Relaxed structures: MgAl2Se4 on MoSe2

In the stack, the two sheets are strained by up to about 3% to share a cell.

The stack (Al6Mg3Mo4Se20), relaxed in r2SCAN+rVV10:
33
Lattice="6.6596 0 0 -3.3298 5.7674 0 0 0 30.4135" pbc="T T F"
Se 0 1.923 7.007
Se 3.329 1.923 7.006
Se -1.665 4.807 7.007
Se 1.665 4.807 7.007
Mo 0.001 0.001 8.659
Mo -1.665 2.884 8.657
Mo 1.663 2.885 8.657
Mo 0 5.767 8.657
Se -0.001 1.923 10.313
Se 3.327 1.922 10.298
Se -1.665 4.806 10.313
Se 1.668 4.809 10.312
Se 0.31 0.17 13.832
Se 3.643 2.095 13.847
Se 0.309 4.015 13.833
Al 4.751 0.17 14.901
Al 1.42 2.093 14.9
Al -1.909 4.016 14.901
Se 4.749 0.17 17.182
Se 1.419 2.092 17.181
Se -1.911 4.015 17.182
Mg 0.309 0.164 18.63
Mg 3.639 2.087 18.629
Mg 0.309 4.009 18.629
Se 2.529 0.17 20.073
Se -0.8 2.092 20.073
Se 2.529 4.015 20.073
Al 2.531 0.17 22.354
Al -0.799 2.093 22.354
Al 2.531 4.015 22.354
Se 0.311 0.171 23.419
Se 3.64 2.093 23.419
Se 0.311 4.016 23.419
